Relaxed structures: I4/mmm XeF2(110) on P63/mmc WSe2(0001)

5 cells of XeF2(110) on 11 of WSe2(0001), with [1-10] along [1-100]; the film is strained by +3.3% and −1.8% in the plane and −0.2% along its normal. The learned potential PET-MAD placed the film on the substrate, for up to three pairs of terminations. DFT then relaxed up to 6 Å on each side of the interface, with the rest of the substrate held and the rest of the film rigid, and the same atoms of each slab alone.

The interface (70 F, 88 Se, 44 W and 35 Xe atoms), relaxed in r2SCAN+rVV10:
237
Lattice="0 5.7146 0 -18.1462 -2.8573 0 0 0 57.6" pbc="T T F"
Se -16.49 -1.912 6.796
Se -13.191 -1.912 6.796
Se -18.14 0.946 6.796
Se -14.841 0.946 6.796
Se -11.541 0.946 6.796
Se -8.242 0.946 6.796
Se -4.943 0.946 6.796
Se -1.643 0.946 6.796
Se -9.892 3.803 6.796
Se -6.592 3.803 6.796
Se -3.293 3.803 6.796
W -18.142 -0.959 8.46
W -14.843 -0.959 8.46
W -11.544 -0.959 8.46
W -8.245 -0.959 8.46
W -16.493 1.898 8.46
W -13.194 1.898 8.46
W -9.894 1.898 8.46
W -6.595 1.898 8.46
W -3.296 1.898 8.46
W -4.945 4.755 8.46
W -1.646 4.755 8.46
Se -16.493 -1.912 10.12
Se -13.193 -1.912 10.12
Se -18.142 0.945 10.12
Se -14.843 0.945 10.12
Se -11.544 0.945 10.12
Se -8.245 0.945 10.12
Se -4.945 0.945 10.12
Se -1.646 0.945 10.12
Se -9.894 3.802 10.12
Se -6.595 3.803 10.12
Se -3.296 3.803 10.12
Se -14.847 -0.952 13.436
Se -11.548 -0.952 13.436
Se -8.248 -0.952 13.436
Se -16.497 1.905 13.436
Se -13.197 1.905 13.436
Se -9.898 1.905 13.436
Se -6.599 1.905 13.436
Se -3.299 1.905 13.436
Se 0 1.905 13.436
Se -4.949 4.762 13.436
Se -1.65 4.762 13.436
W -16.497 -1.905 15.102
W -13.197 -1.905 15.102
W -14.847 0.952 15.102
W -11.548 0.952 15.102
W -8.248 0.952 15.102
W -4.949 0.952 15.102
W -1.65 0.952 15.102
W -9.898 3.81 15.102
W -6.599 3.81 15.102
W -3.299 3.81 15.102
W 0 3.81 15.102
Se -14.847 -0.952 16.769
Se -11.548 -0.952 16.769
Se -8.248 -0.952 16.769
Se -16.497 1.905 16.769
Se -13.197 1.905 16.769
Se -9.898 1.905 16.769
Se -6.599 1.905 16.769
Se -3.299 1.905 16.769
Se 0 1.905 16.769
Se -4.949 4.762 16.769
Se -1.65 4.762 16.769
Se -16.497 -1.905 19.978
Se -13.197 -1.905 19.978
Se -14.847 0.952 19.978
Se -11.548 0.952 19.978
Se -8.248 0.952 19.978
Se -4.949 0.952 19.978
Se -1.65 0.952 19.978
Se -9.898 3.81 19.978
Se -6.599 3.81 19.978
Se -3.299 3.81 19.978
Se 0 3.81 19.978
W -14.847 -0.952 21.644
W -11.548 -0.952 21.644
W -8.248 -0.952 21.644
W -16.497 1.905 21.644
W -13.197 1.905 21.644
W -9.898 1.905 21.644
W -6.599 1.905 21.644
W -3.299 1.905 21.644
W 0 1.905 21.644
W -4.949 4.762 21.644
W -1.65 4.762 21.644
Se -16.497 -1.905 23.31
Se -13.197 -1.905 23.31
Se -14.847 0.952 23.31
Se -11.548 0.952 23.31
Se -8.248 0.952 23.31
Se -4.949 0.952 23.31
Se -1.65 0.952 23.31
Se -9.898 3.81 23.31
Se -6.599 3.81 23.31
Se -3.299 3.81 23.31
Se 0 3.81 23.31
Se -13.199 -0.007 26.549
Se -9.895 -0.009 26.547
Se -6.6 -0.008 26.547
Se -3.295 -0.007 26.549
Se -11.546 2.853 26.546
Se -8.247 2.851 26.547
Se -4.949 2.853 26.545
Se -16.494 -0.007 26.551
Se -14.843 2.851 26.55
Se -1.652 2.851 26.551
Se 0.001 5.705 26.552
W -14.846 -0.96 28.215
W -11.546 -0.956 28.209
W -8.248 -0.96 28.214
W -16.493 1.899 28.211
W -13.192 1.897 28.211
W -9.897 1.896 28.206
W -6.597 1.896 28.206
W -3.304 1.897 28.21
W 0 1.898 28.21
W -4.948 4.76 28.209
W -1.649 4.755 28.215
Se -16.502 -0.002 29.874
Se -13.197 -0.009 29.879
Se -9.899 -0.005 29.879
Se -6.597 -0.005 29.879
Se -3.298 -0.008 29.88
Se -14.839 2.843 29.874
Se -8.247 2.838 29.866
Se -1.656 2.841 29.871
Se -18.138 2.854 29.875
Se -11.539 2.861 29.868
Se -4.954 2.862 29.867
F -13.529 -1.497 33.184
F -17.552 -1.381 33.181
Xe -15.541 -1.433 33.221
F -10.332 -1.419 33.188
F -13.945 1.356 33.195
Xe -11.93 1.379 33.226
F -9.916 1.427 33.182
F -6.689 1.42 33.176
Xe -4.68 1.38 33.226
F -2.666 1.369 33.201
F -17.198 1.481 33.178
F -3.078 4.234 33.187
Xe -8.319 4.301 33.224
F -6.303 4.284 33.186
Xe -1.066 4.295 33.218
F -17.187 -1.455 36.093
F -13.961 -1.459 36.112
Xe -11.945 -1.465 36.109
F -9.93 -1.465 36.106
F -17.589 1.411 36.093
Xe -15.574 1.409 36.093
F -13.559 1.403 36.094
F -10.333 1.401 36.096
Xe -8.317 1.405 36.09
F -6.302 1.403 36.097
F -3.073 1.401 36.099
Xe -1.055 1.401 36.099
F -6.696 4.259 36.097
Xe -4.683 4.255 36.096
F -2.667 4.256 36.1
Xe -15.572 -1.456 39.02
F -13.534 -1.49 39.018
F -17.609 -1.422 39.016
F -10.351 -1.422 39.016
F -17.163 1.367 39.018
F -13.98 1.436 39.016
Xe -11.942 1.402 39.02
F -9.905 1.367 39.018
F -6.722 1.436 39.016
Xe -4.684 1.401 39.02
F -2.646 1.367 39.018
F -6.275 4.224 39.018
Xe -8.313 4.259 39.02
F -3.092 4.293 39.016
Xe -1.054 4.259 39.02
F -17.163 -1.49 41.919
Xe -11.942 -1.456 41.921
F -9.905 -1.49 41.919
F -13.98 -1.422 41.917
F -17.609 1.436 41.917
Xe -15.572 1.402 41.921
F -13.534 1.367 41.919
F -10.351 1.436 41.917
Xe -8.313 1.401 41.921
F -6.275 1.367 41.919
F -3.092 1.436 41.917
Xe -1.054 1.401 41.921
F -2.646 4.224 41.919
F -6.722 4.293 41.917
Xe -4.684 4.259 41.921
Xe -15.572 -1.456 44.822
F -13.534 -1.49 44.82
F -17.609 -1.422 44.818
F -10.351 -1.422 44.818
F -17.163 1.367 44.82
F -13.98 1.436 44.818
Xe -11.942 1.402 44.822
F -9.905 1.367 44.82
F -6.722 1.436 44.818
Xe -4.684 1.401 44.822
F -2.646 1.367 44.82
F -6.275 4.224 44.82
Xe -8.313 4.259 44.822
F -3.092 4.293 44.818
Xe -1.054 4.259 44.822
F -17.165 -1.455 47.803
F -13.971 -1.454 47.803
Xe -11.939 -1.456 47.789
F -9.907 -1.455 47.803
F -17.6 1.403 47.803
Xe -15.568 1.401 47.789
F -13.536 1.403 47.803
F -10.342 1.403 47.803
Xe -8.31 1.401 47.789
F -6.278 1.403 47.803
F -3.083 1.403 47.803
Xe -1.051 1.401 47.789
F -6.713 4.26 47.803
Xe -4.681 4.259 47.789
F -2.648 4.26 47.803
F -13.533 -1.453 50.811
F -17.588 -1.447 50.794
Xe -15.561 -1.449 50.776
F -10.33 -1.447 50.794
F -17.162 1.404 50.811
F -13.959 1.41 50.794
Xe -11.932 1.408 50.776
F -9.904 1.404 50.811
F -6.7 1.41 50.794
Xe -4.673 1.408 50.776
F -2.645 1.404 50.811
Xe -8.303 4.265 50.776
F -6.274 4.261 50.811
F -3.071 4.267 50.794
Xe -1.044 4.265 50.776

The strained slab of I4/mmm XeF2(110) alone (70 F and 35 Xe atoms), relaxed in r2SCAN+rVV10:
105
Lattice="0 5.7146 0 -18.1462 -2.8573 0 0 0 32" pbc="T T F"
F -17.573 -1.471 7.199
Xe -15.561 -1.468 7.216
F -13.55 -1.471 7.202
F -10.311 -1.47 7.203
F -17.169 1.385 7.215
F -13.942 1.382 7.205
Xe -11.929 1.382 7.222
F -9.919 1.384 7.21
F -6.674 1.381 7.208
Xe -4.662 1.383 7.225
F -2.652 1.383 7.214
Xe -8.3 4.244 7.218
F -6.288 4.245 7.207
F -3.043 4.241 7.212
Xe -1.034 4.242 7.225
F -17.183 -1.452 10.16
F -13.955 -1.465 10.154
Xe -11.94 -1.468 10.155
F -9.925 -1.468 10.158
F -17.585 1.397 10.159
Xe -15.57 1.396 10.158
F -13.555 1.398 10.156
F -10.321 1.391 10.155
Xe -8.306 1.386 10.158
F -6.29 1.387 10.159
F -3.066 1.403 10.158
Xe -1.052 1.402 10.159
F -6.694 4.25 10.154
Xe -4.679 4.248 10.159
F -2.664 4.251 10.155
Xe -15.573 -1.461 13.103
F -13.535 -1.496 13.101
F -17.611 -1.427 13.099
F -10.353 -1.427 13.099
F -17.165 1.361 13.101
F -13.982 1.43 13.099
Xe -11.944 1.396 13.103
F -9.906 1.361 13.101
F -6.723 1.43 13.099
Xe -4.685 1.396 13.103
F -2.648 1.361 13.101
F -6.277 4.219 13.101
Xe -8.315 4.253 13.103
F -3.094 4.287 13.099
Xe -1.056 4.253 13.103
F -17.165 -1.496 16.002
Xe -11.944 -1.461 16.004
F -9.906 -1.496 16.002
F -13.982 -1.427 16
F -17.611 1.43 16
Xe -15.573 1.396 16.004
F -13.535 1.361 16.002
F -10.353 1.43 16
Xe -8.315 1.396 16.004
F -6.277 1.361 16.002
F -3.094 1.43 16
Xe -1.056 1.396 16.004
F -2.648 4.219 16.002
F -6.723 4.287 16
Xe -4.685 4.253 16.004
Xe -15.573 -1.461 18.905
F -13.535 -1.496 18.903
F -17.611 -1.427 18.901
F -10.353 -1.427 18.901
F -17.165 1.361 18.903
F -13.982 1.43 18.901
Xe -11.944 1.396 18.905
F -9.906 1.361 18.903
F -6.723 1.43 18.901
Xe -4.685 1.396 18.905
F -2.648 1.361 18.903
F -6.277 4.219 18.903
Xe -8.315 4.253 18.905
F -3.094 4.287 18.901
Xe -1.056 4.253 18.905
F -17.167 -1.46 21.887
F -13.973 -1.46 21.887
Xe -11.941 -1.462 21.872
F -9.909 -1.46 21.887
F -17.602 1.397 21.887
Xe -15.57 1.396 21.872
F -13.538 1.397 21.887
F -10.343 1.397 21.887
Xe -8.312 1.396 21.872
F -6.279 1.397 21.887
F -3.085 1.397 21.887
Xe -1.053 1.396 21.872
F -6.714 4.255 21.887
Xe -4.682 4.253 21.872
F -2.65 4.254 21.887
F -17.59 -1.453 24.878
Xe -15.563 -1.455 24.859
F -13.535 -1.459 24.894
F -10.331 -1.453 24.878
F -17.164 1.398 24.894
F -13.961 1.405 24.878
Xe -11.934 1.402 24.859
F -9.905 1.398 24.894
F -6.702 1.404 24.878
Xe -4.675 1.402 24.859
F -2.647 1.398 24.894
Xe -8.304 4.26 24.859
F -6.276 4.256 24.894
F -3.073 4.262 24.878
Xe -1.046 4.26 24.859
